Trigonal FrPbF3 from first principles

The starting structure is a guess, made by putting other elements into another crystal's structure, with its cell estimated from like compounds, by learned potentials and a fit to DFT's volumes.

The geometry is from HSE06 (480 eV cutoff) under symmetry constraints. Values from r2SCAN, r2SCAN+SOC and the hybrid B3LYP+SOC follow a separate relaxation.

Computing times, on virtual CPUs of a shared AMD EPYC server
Method | k-points | One run
HSE06 | 5×5×5 | 62 s on 6 CPUs
r2SCAN | 5×5×5 | 89 s on 1 CPU
r2SCAN+SOC | 5×5×5 | 67 s on 2 CPUs
B3LYP+SOC | 3×3×3 | 6.2 min on 8 CPUs
One run is the wall time to compute the 10-atom cell from scratch, at fixed geometry with those k-points, plus any analysis of its bands, orbitals and charges, which differs between methods. Semilocal runs correct the energies, forces and stresses of B3LYP+SOC for a coarse k-mesh, and a single run's time leaves them out.

B3LYP is a global hybrid with parameters that were fitted to molecules.

Property | Method and value
Band gap (eV) | HSE06 gives 4.54, r2SCAN gives 3.83, r2SCAN+SOC gives 3.03, B3LYP+SOC gives 4.18
Formation energy (eV/atom) | HSE06 gives −2.520, r2SCAN gives −2.683, r2SCAN+SOC gives −2.612
Volume per atom (Å³) | HSE06 gives 23.36, r2SCAN gives 22.69, r2SCAN+SOC gives 22.69, B3LYP+SOC gives 24.24
Bulk modulus (GPa) | B3LYP+SOC gives 21
Harmonic-mean electron mass (m_e) | r2SCAN gives 1.018, r2SCAN+SOC gives 0.753
Harmonic-mean hole mass (m_e) | r2SCAN gives 0.56, r2SCAN+SOC gives 0.67
Shear modulus (GPa) | B3LYP+SOC gives 6
Debye temperature from elasticity (K) | B3LYP+SOC gives 107

PBEsol in a DFT program disagrees on the Debye temperature from elasticity, giving 145 K.

At 0 K, HSE06 finds no imaginary vibration at the zone centre. The machine-learned potential PET-MAD-S 1.6 relaxes the crystal into a higher symmetry, or very nearly so.

data_FrPbF3
_symmetry_space_group_name_H-M 'R3c'
_symmetry_Int_Tables_number 161
_cell_length_a 6.985
_cell_length_b 6.985
_cell_length_c 16.582
_cell_angle_alpha 90
_cell_angle_beta 90
_cell_angle_gamma 120
loop_
_atom_site_label
_atom_site_fract_x
_atom_site_fract_y
_atom_site_fract_z
F1 0.0326 0.4742 0.0062
Pb1 0 0 0.2535
Fr1 0 0 0.0022